Relaxed structures from a DFT study of H on N's site at the threading edge (a-type) dislocation in GaN (P63mc)

They can include metastable forms and reference structures, such as a clean host or a free molecule. Learned potentials proposed many of the starting structures, and made any amorphous part.

The defect in the dipole's cell (Ga340HN339, charge +1, net moment 1 μB), relaxed in r2SCAN:
680
Lattice="27.1054 0 -0.0001 1.511 27.6512 -0.0001 0 0 10.3674" pbc="T T T"
Ga 26.249 1.756 0.001
Ga 2.559 1.937 0.001
Ga 5.999 2.111 0
Ga 0.708 4.505 -0.001
Ga 4.131 4.714 0.012
Ga 7.861 4.726 0.011
Ga 1.941 7.349 0
Ga 24.158 9.863 0.001
Ga 27.192 10.044 0.005
Ga 11.894 10.121 -0.001
Ga 3.002 10.388 0.004
Ga 8.977 10.423 0.001
Ga 5.989 10.62 0.002
Ga 22.566 12.598 0
Ga 25.587 12.764 0.004
Ga 1.44 13.058 0.003
Ga 4.446 13.28 0.004
Ga 7.517 13.298 0.003
Ga 24.029 15.464 0.008
Ga 26.984 15.765 0.005
Ga 2.895 15.977 0.005
Ga 9.045 16.016 0
Ga 5.968 16.06 0.003
Ga 22.466 18.089 0.036
Ga 25.363 18.48 0.01
Ga 1.29 18.686 0.008
Ga 4.385 18.798 0.004
Ga 7.505 18.817 0.001
Ga 23.496 21.176 0.035
Ga 26.609 21.352 0.01
Ga 2.695 21.497 0.003
Ga 5.904 21.562 0
Ga 21.048 23.635 0.009
Ga 24.581 23.937 0.01
Ga 27.973 24.117 0.004
Ga 4.209 24.251 0.001
Ga 26.15 26.673 0.003
Ga 2.452 26.851 0.002
Ga 5.84 26.995 0
N 5.207 7.792 1.938
N 6.784 7.801 1.937
N 17.976 9.818 1.941
N 21.076 9.787 1.943
N 14.903 9.948 1.943
N 24.169 9.866 1.945
N 11.873 10.134 1.944
N 27.212 10.053 1.947
N 3.035 10.374 1.929
N 8.94 10.411 1.927
N 5.987 10.648 1.914
N 19.523 12.571 1.931
N 22.569 12.597 1.935
N 16.499 12.703 1.934
N 25.581 12.777 1.943
N 13.503 12.905 1.939
N 1.434 13.065 1.941
N 10.529 13.128 1.936
N 4.436 13.292 1.935
N 7.524 13.311 1.933
N 21.031 15.315 1.911
N 18.04 15.434 1.922
N 24.024 15.479 1.94
N 15.072 15.674 1.932
N 26.975 15.782 1.946
N 12.08 15.872 1.937
N 2.886 15.989 1.943
N 9.054 16.027 1.939
N 5.968 16.067 1.942
N 19.57 18.129 1.883
N 22.491 18.13 1.938
N 16.671 18.429 1.919
N 25.372 18.5 1.95
N 13.67 18.614 1.934
N 1.293 18.697 1.949
N 4.386 18.802 1.947
N 7.508 18.821 1.945
N 10.614 18.755 1.941
N 18.561 21.122 1.888
N 15.465 21.294 1.943
N 12.3 21.447 1.946
N 9.11 21.539 1.95
N 19.523 1.522 1.962
N 16.199 1.577 1.963
N 22.858 1.571 1.965
N 12.825 1.737 1.962
N 26.253 1.73 1.965
N 2.564 1.913 1.968
N 9.426 1.921 1.966
N 5.999 2.088 1.976
N 17.884 4.274 1.957
N 21.164 4.263 1.958
N 24.472 4.336 1.961
N 14.591 4.364 1.959
N 0.732 4.497 1.967
N 11.246 4.527 1.965
N 4.171 4.706 1.98
N 7.82 4.721 1.98
N 19.524 7.01 1.951
N 22.733 7.034 1.953
N 16.323 7.071 1.951
N 25.957 7.147 1.955
N 13.118 7.204 1.953
N 2.1 7.36 1.954
N 9.885 7.403 1.952
N 23.519 21.182 1.968
N 26.614 21.348 1.963
N 2.698 21.49 1.956
N 5.905 21.555 1.953
N 21.04 23.613 1.982
N 17.511 23.863 1.958
N 24.58 23.905 1.974
N 14.131 24.058 1.954
N 27.973 24.09 1.964
N 4.208 24.23 1.961
N 10.806 24.212 1.956
N 7.51 24.273 1.959
N 19.356 26.443 1.967
N 22.718 26.449 1.97
N 15.947 26.623 1.961
N 26.15 26.64 1.967
N 2.451 26.82 1.965
N 12.557 26.811 1.961
N 5.837 26.972 1.967
N 9.183 26.969 1.965
Ga 19.915 19.945 2.477
Ga 22.163 19.968 2.483
Ga 17.855 0.656 2.588
Ga 21.192 0.66 2.59
Ga 14.481 0.811 2.589
Ga 24.586 0.824 2.594
Ga 0.889 1.002 2.596
Ga 11.093 0.995 2.592
Ga 4.31 1.169 2.594
Ga 7.686 1.167 2.592
Ga 16.224 3.426 2.589
Ga 19.522 3.372 2.59
Ga 22.827 3.418 2.591
Ga 12.892 3.575 2.591
Ga 26.18 3.564 2.595
Ga 2.477 3.744 2.603
Ga 9.51 3.754 2.601
Ga 5.998 3.956 2.608
Ga 17.911 6.118 2.589
Ga 21.134 6.106 2.59
Ga 14.691 6.208 2.589
Ga 24.369 6.176 2.592
Ga 0.52 6.329 2.595
Ga 11.458 6.364 2.593
Ga 3.794 6.509 2.609
Ga 8.199 6.527 2.607
Ga 16.404 8.914 2.59
Ga 19.519 8.851 2.59
Ga 22.646 8.873 2.593
Ga 13.326 9.049 2.593
Ga 25.75 8.984 2.597
Ga 1.693 9.187 2.605
Ga 10.295 9.239 2.601
Ga 4.604 9.569 2.611
Ga 7.383 9.584 2.61
Ga 21.054 11.618 2.589
Ga 17.979 11.652 2.587
Ga 24.123 11.7 2.594
Ga 14.945 11.794 2.588
Ga 27.146 11.898 2.597
Ga 11.945 11.99 2.59
Ga 3.002 12.204 2.599
Ga 8.974 12.242 2.596
Ga 5.986 12.416 2.602
Ga 19.509 14.39 2.581
Ga 22.565 14.415 2.588
Ga 16.495 14.539 2.581
Ga 25.58 14.61 2.597
Ga 13.518 14.756 2.584
Ga 1.436 14.901 2.597
Ga 10.526 14.965 2.589
Ga 4.445 15.102 2.598
Ga 7.505 15.122 2.595
Ga 21.023 17.108 2.568
Ga 18.053 17.258 2.558
Ga 24.02 17.296 2.607
Ga 15.115 17.522 2.578
Ga 26.945 17.62 2.599
Ga 12.105 17.712 2.585
Ga 2.866 17.814 2.597
Ga 5.953 17.891 2.594
Ga 9.048 17.854 2.591
Ga 16.961 20.251 2.566
Ga 25.122 20.313 2.619
Ga 13.839 20.446 2.579
Ga 1.143 20.521 2.598
Ga 4.319 20.631 2.593
Ga 10.683 20.585 2.585
Ga 7.505 20.651 2.589
Ga 19.152 22.877 2.559
Ga 22.93 22.931 2.604
Ga 15.755 23.109 2.576
Ga 26.338 23.162 2.592
Ga 2.575 23.317 2.591
Ga 12.43 23.276 2.582
Ga 5.87 23.387 2.589
Ga 9.145 23.372 2.587
Ga 21.034 25.521 2.585
Ga 17.605 25.696 2.583
Ga 24.481 25.732 2.596
Ga 14.21 25.888 2.586
Ga 27.894 25.917 2.594
Ga 10.841 26.049 2.588
Ga 4.173 26.066 2.592
Ga 7.51 26.112 2.59
N 17.914 6.122 4.543
N 21.129 6.111 4.544
N 14.711 6.209 4.542
N 24.349 6.182 4.545
N 0.45 6.325 4.545
N 11.531 6.357 4.543
N 3.567 6.491 4.531
N 8.429 6.508 4.53
N 19.516 8.843 4.535
N 16.404 8.902 4.534
N 22.642 8.865 4.537
N 13.339 9.033 4.535
N 25.739 8.971 4.538
N 1.662 9.165 4.539
N 10.327 9.213 4.537
N 4.538 9.535 4.514
N 7.449 9.549 4.513
N 17.968 11.632 4.527
N 21.055 11.6 4.529
N 24.135 11.68 4.533
N 14.935 11.775 4.53
N 27.155 11.881 4.537
N 11.936 11.966 4.533
N 3.002 12.19 4.529
N 8.973 12.226 4.527
N 5.986 12.37 4.519
N 19.499 14.357 4.515
N 22.581 14.382 4.522
N 16.488 14.523 4.519
N 25.587 14.6 4.536
N 13.507 14.735 4.529
N 1.443 14.887 4.536
N 10.515 14.948 4.53
N 4.451 15.08 4.531
N 7.496 15.099 4.529
N 21.034 17.028 4.491
N 18.078 17.247 4.493
N 23.988 17.297 4.535
N 15.133 17.506 4.522
N 26.924 17.61 4.542
N 12.108 17.698 4.531
N 2.859 17.804 4.54
N 9.043 17.842 4.534
N 5.948 17.882 4.537
N 20.245 19.866 4.529
N 21.816 19.882 4.532
N 17.115 20.242 4.526
N 13.888 20.441 4.536
N 4.301 20.633 4.547
N 10.695 20.584 4.54
N 7.502 20.652 4.543
N 19.204 22.92 4.544
N 15.778 23.124 4.545
N 12.436 23.29 4.546
N 9.145 23.386 4.548
N 17.85 0.683 4.556
N 21.198 0.688 4.558
N 14.477 0.839 4.553
N 24.588 0.853 4.557
N 0.89 1.034 4.559
N 11.089 1.025 4.556
N 4.316 1.207 4.564
N 7.679 1.204 4.563
N 16.222 3.444 4.551
N 19.522 3.388 4.551
N 22.829 3.438 4.552
N 12.893 3.594 4.552
N 26.178 3.586 4.555
N 2.472 3.768 4.565
N 9.514 3.776 4.564
N 5.997 4.026 4.581
N 24.951 20.306 4.57
N 28.192 20.52 4.553
N 22.872 22.954 4.574
N 26.311 23.175 4.559
N 2.564 23.333 4.554
N 5.867 23.402 4.55
N 21.035 25.561 4.564
N 17.607 25.724 4.553
N 24.475 25.754 4.563
N 14.21 25.914 4.551
N 27.89 25.944 4.558
N 4.175 26.095 4.557
N 7.508 26.136 4.555
N 10.836 26.076 4.554
Ga 4.879 7.716 5.103
Ga 7.113 7.728 5.102
Ga 19.522 1.543 5.181
Ga 16.196 1.6 5.18
Ga 22.858 1.597 5.183
Ga 12.829 1.757 5.181
Ga 26.247 1.753 5.185
Ga 2.557 1.932 5.186
Ga 9.433 1.937 5.184
Ga 5.999 2.112 5.183
Ga 17.885 4.286 5.179
Ga 21.161 4.277 5.18
Ga 14.6 4.376 5.178
Ga 24.461 4.352 5.181
Ga 0.707 4.506 5.181
Ga 11.271 4.533 5.178
Ga 4.123 4.724 5.19
Ga 7.869 4.737 5.189
Ga 19.522 7.013 5.179
Ga 22.716 7.038 5.18
Ga 16.337 7.071 5.178
Ga 25.905 7.148 5.181
Ga 13.171 7.202 5.177
Ga 1.941 7.351 5.188
Ga 10.046 7.392 5.185
Ga 17.974 9.809 5.18
Ga 21.071 9.779 5.182
Ga 14.912 9.939 5.179
Ga 24.159 9.857 5.186
Ga 27.188 10.047 5.188
Ga 11.898 10.123 5.183
Ga 3.005 10.379 5.186
Ga 8.973 10.414 5.183
Ga 5.989 10.582 5.175
Ga 19.516 12.552 5.179
Ga 22.573 12.578 5.185
Ga 16.494 12.692 5.176
Ga 25.582 12.77 5.187
Ga 13.499 12.889 5.178
Ga 1.438 13.06 5.187
Ga 10.527 13.12 5.182
Ga 4.447 13.271 5.187
Ga 7.515 13.289 5.185
Ga 21.031 15.273 5.183
Ga 18.046 15.427 5.167
Ga 24.013 15.474 5.189
Ga 15.071 15.657 5.173
Ga 26.978 15.771 5.19
Ga 12.076 15.858 5.179
Ga 2.892 15.976 5.189
Ga 9.045 16.014 5.184
Ga 5.967 16.058 5.186
Ga 19.636 18.103 5.162
Ga 22.408 18.129 5.188
Ga 16.719 18.408 5.166
Ga 25.331 18.479 5.204
Ga 13.691 18.599 5.176
Ga 1.273 18.685 5.193
Ga 10.619 18.744 5.181
Ga 4.378 18.797 5.188
Ga 7.505 18.816 5.185
Ga 18.83 21.1 5.165
Ga 23.211 21.129 5.204
Ga 15.559 21.281 5.162
Ga 26.516 21.34 5.188
Ga 12.33 21.445 5.175
Ga 2.665 21.493 5.186
Ga 9.116 21.541 5.18
Ga 5.896 21.56 5.184
Ga 21.034 23.681 5.187
Ga 17.528 23.878 5.178
Ga 24.556 23.912 5.193
Ga 14.142 24.071 5.177
Ga 27.958 24.105 5.187
Ga 4.203 24.246 5.184
Ga 10.809 24.224 5.179
Ga 7.51 24.285 5.182
Ga 19.35 26.476 5.179
Ga 22.72 26.482 5.183
Ga 15.948 26.647 5.181
Ga 26.144 26.665 5.187
Ga 2.447 26.844 5.186
Ga 12.559 26.832 5.181
Ga 5.839 26.992 5.183
Ga 9.18 26.987 5.182
N 19.523 1.522 7.146
N 16.199 1.577 7.146
N 22.857 1.569 7.149
N 12.826 1.736 7.147
N 26.252 1.728 7.149
N 17.884 4.273 7.141
N 21.164 4.262 7.142
N 24.471 4.335 7.145
N 14.591 4.363 7.143
N 0.731 4.496 7.15
N 11.247 4.526 7.148
N 19.524 7.01 7.135
N 22.733 7.034 7.137
N 16.323 7.07 7.135
N 25.956 7.146 7.141
N 13.119 7.203 7.138
N 2.1 7.358 7.147
N 9.885 7.401 7.145
N 17.976 9.817 7.126
N 21.076 9.786 7.127
N 14.903 9.947 7.127
N 24.168 9.866 7.13
N 11.873 10.133 7.128
N 27.211 10.054 7.131
N 3.035 10.375 7.116
N 8.94 10.411 7.114
N 5.987 10.651 7.092
N 19.522 12.569 7.115
N 22.568 12.597 7.122
N 16.498 12.7 7.117
N 25.579 12.78 7.126
N 13.502 12.904 7.122
N 1.433 13.067 7.125
N 10.529 13.128 7.121
N 4.435 13.294 7.118
N 7.525 13.312 7.116
N 21.028 15.313 7.109
N 18.036 15.428 7.1
N 24.016 15.484 7.12
N 15.071 15.672 7.115
N 26.971 15.784 7.13
N 12.08 15.872 7.121
N 2.883 15.99 7.127
N 9.054 16.028 7.122
N 5.967 16.068 7.125
N 19.549 18.11 7.079
N 22.466 18.153 7.106
N 16.668 18.425 7.1
N 25.363 18.498 7.138
N 13.667 18.615 7.117
N 1.286 18.696 7.132
N 4.383 18.802 7.131
N 7.506 18.821 7.128
N 10.613 18.755 7.124
N 18.567 21.122 7.095
N 23.426 21.149 7.136
N 15.461 21.298 7.108
N 26.593 21.349 7.132
N 12.299 21.448 7.126
N 2.69 21.489 7.136
N 9.108 21.539 7.132
N 5.902 21.555 7.135
N 17.514 23.86 7.147
N 14.131 24.058 7.137
N 27.97 24.087 7.147
N 4.207 24.229 7.144
N 10.806 24.212 7.139
N 7.51 24.272 7.142
N 15.948 26.622 7.147
N 2.45 26.82 7.148
N 12.557 26.811 7.144
N 9.183 26.969 7.149
N 2.564 1.914 7.153
N 9.426 1.922 7.152
N 5.998 2.087 7.16
N 4.171 4.708 7.162
N 7.82 4.723 7.161
N 5.212 7.794 7.154
N 6.778 7.803 7.154
N 21.034 23.61 7.167
N 24.573 23.891 7.156
N 19.355 26.442 7.151
N 22.716 26.446 7.155
N 26.147 26.636 7.15
N 5.836 26.972 7.15
Ga 19.856 19.904 7.727
Ga 16.928 20.245 7.748
Ga 17.855 0.654 7.773
Ga 21.192 0.658 7.774
Ga 14.482 0.81 7.774
Ga 24.585 0.821 7.777
Ga 0.889 1.002 7.779
Ga 11.093 0.996 7.775
Ga 4.31 1.169 7.776
Ga 7.686 1.168 7.775
Ga 16.224 3.425 7.773
Ga 19.522 3.371 7.774
Ga 22.827 3.417 7.775
Ga 12.892 3.575 7.774
Ga 26.181 3.563 7.777
Ga 2.48 3.748 7.782
Ga 9.507 3.759 7.779
Ga 5.998 3.957 7.783
Ga 17.911 6.117 7.773
Ga 21.134 6.105 7.774
Ga 14.691 6.207 7.773
Ga 24.369 6.176 7.775
Ga 0.523 6.329 7.773
Ga 11.455 6.364 7.77
Ga 3.821 6.525 7.774
Ga 8.172 6.542 7.773
Ga 19.519 8.85 7.775
Ga 16.404 8.913 7.774
Ga 22.646 8.873 7.777
Ga 13.326 9.048 7.776
Ga 25.75 8.984 7.78
Ga 1.694 9.186 7.783
Ga 10.293 9.237 7.779
Ga 4.608 9.556 7.765
Ga 7.377 9.57 7.763
Ga 21.053 11.617 7.774
Ga 17.978 11.651 7.772
Ga 24.123 11.7 7.779
Ga 14.944 11.793 7.772
Ga 27.145 11.9 7.779
Ga 11.944 11.989 7.773
Ga 3.003 12.203 7.778
Ga 8.972 12.241 7.774
Ga 5.985 12.416 7.776
Ga 19.503 14.387 7.768
Ga 22.565 14.415 7.778
Ga 16.491 14.534 7.765
Ga 25.575 14.614 7.778
Ga 13.516 14.755 7.768
Ga 1.434 14.902 7.78
Ga 10.524 14.965 7.772
Ga 4.443 15.103 7.78
Ga 7.505 15.123 7.777
Ga 21.019 17.109 7.762
Ga 18.03 17.241 7.76
Ga 24.001 17.302 7.779
Ga 15.107 17.519 7.76
Ga 26.938 17.621 7.785
Ga 12.102 17.712 7.769
Ga 2.863 17.816 7.78
Ga 5.951 17.892 7.777
Ga 9.046 17.855 7.774
Ga 22.135 19.933 7.817
Ga 25.098 20.32 7.772
Ga 13.834 20.448 7.759
Ga 1.132 20.522 7.773
Ga 4.315 20.631 7.773
Ga 10.681 20.586 7.767
Ga 7.503 20.651 7.771
Ga 19.153 22.874 7.782
Ga 22.926 22.922 7.791
Ga 15.753 23.109 7.761
Ga 26.337 23.161 7.777
Ga 2.574 23.316 7.774
Ga 12.428 23.276 7.765
Ga 5.87 23.387 7.773
Ga 9.144 23.372 7.77
Ga 21.033 25.516 7.773
Ga 17.606 25.693 7.772
Ga 24.479 25.725 7.775
Ga 14.209 25.888 7.77
Ga 27.893 25.916 7.776
Ga 10.84 26.05 7.771
Ga 4.173 26.066 7.775
Ga 7.51 26.112 7.773
N 17.851 0.672 9.741
N 21.196 0.682 9.742
N 14.481 0.831 9.738
N 24.59 0.859 9.74
N 0.893 1.041 9.742
N 11.088 1.028 9.74
N 4.317 1.211 9.747
N 7.679 1.207 9.746
N 16.222 3.441 9.735
N 19.521 3.386 9.735
N 22.828 3.438 9.736
N 12.893 3.593 9.736
N 26.18 3.59 9.738
N 2.479 3.778 9.748
N 9.508 3.785 9.746
N 17.913 6.122 9.727
N 21.129 6.112 9.728
N 14.708 6.208 9.726
N 24.352 6.183 9.729
N 0.46 6.324 9.726
N 11.519 6.353 9.724
N 3.626 6.5 9.72
N 8.369 6.516 9.718
N 19.517 8.845 9.719
N 16.403 8.903 9.718
N 22.642 8.868 9.721
N 13.334 9.031 9.719
N 25.741 8.973 9.722
N 1.674 9.164 9.721
N 10.316 9.211 9.719
N 4.56 9.553 9.691
N 7.429 9.568 9.69
N 17.971 11.638 9.711
N 21.054 11.608 9.713
N 24.129 11.69 9.718
N 14.933 11.773 9.713
N 27.16 11.876 9.72
N 11.931 11.962 9.717
N 3.009 12.188 9.711
N 8.968 12.226 9.708
N 5.986 12.386 9.697
N 19.498 14.376 9.699
N 22.563 14.416 9.711
N 16.484 14.52 9.704
N 25.596 14.589 9.717
N 13.5 14.727 9.712
N 1.45 14.882 9.719
N 10.511 14.945 9.713
N 4.452 15.083 9.714
N 7.497 15.103 9.712
N 20.988 17.138 9.686
N 18.043 17.242 9.685
N 24.024 17.274 9.709
N 15.098 17.491 9.703
N 26.948 17.602 9.726
N 12.093 17.694 9.714
N 2.87 17.802 9.722
N 9.039 17.842 9.717
N 5.951 17.882 9.72
N 16.958 20.228 9.695
N 25.121 20.316 9.727
N 13.842 20.442 9.718
N 1.143 20.521 9.729
N 4.318 20.633 9.728
N 10.68 20.585 9.722
N 7.503 20.653 9.726
N 19.209 22.806 9.746
N 15.763 23.121 9.729
N 26.336 23.184 9.746
N 2.574 23.338 9.738
N 12.43 23.293 9.73
N 5.87 23.405 9.734
N 9.143 23.388 9.731
N 17.616 25.693 9.74
N 24.484 25.767 9.741
N 14.208 25.917 9.735
N 27.897 25.954 9.74
N 4.178 26.1 9.74
N 7.509 26.139 9.738
N 10.835 26.08 9.737
N 5.998 4.029 9.762
N 22.284 19.881 9.771
N 22.925 22.951 9.761
N 21.036 25.53 9.751
H 21.343 20.16 10.051
Ga 19.551 18.262 10.312
Ga 16.67 18.399 10.346
Ga 18.747 20.889 10.292
Ga 19.521 1.539 10.364
Ga 16.198 1.595 10.364
Ga 22.857 1.596 10.366
Ga 12.831 1.754 10.365
Ga 9.432 1.94 10.366
Ga 17.885 4.285 10.363
Ga 21.161 4.277 10.364
Ga 14.6 4.374 10.362
Ga 24.461 4.352 10.365
Ga 11.271 4.528 10.364
Ga 19.523 7.015 10.363
Ga 22.717 7.039 10.364
Ga 16.336 7.072 10.361
Ga 25.908 7.149 10.364
Ga 13.167 7.2 10.361
Ga 10.047 7.389 10.365
Ga 4.796 7.801 10.358
Ga 7.196 7.816 10.357
Ga 17.975 9.812 10.363
Ga 21.072 9.784 10.366
Ga 14.91 9.938 10.363
Ga 19.518 12.566 10.363
Ga 16.492 12.692 10.36
Ga 13.496 12.885 10.362
Ga 10.526 13.119 10.365
Ga 21.01 15.336 10.357
Ga 18.039 15.435 10.358
Ga 15.062 15.649 10.357
Ga 12.072 15.855 10.362
Ga 13.67 18.599 10.359
Ga 10.611 18.746 10.365
Ga 15.495 21.287 10.358
Ga 12.307 21.448 10.361
Ga 9.11 21.544 10.365
Ga 17.535 23.83 10.362
Ga 14.137 24.075 10.36
Ga 10.807 24.228 10.363
Ga 7.51 24.288 10.366
Ga 19.352 26.459 10.363
Ga 22.72 26.474 10.366
Ga 15.953 26.635 10.364
Ga 12.558 26.834 10.365
Ga 9.18 26.99 10.366
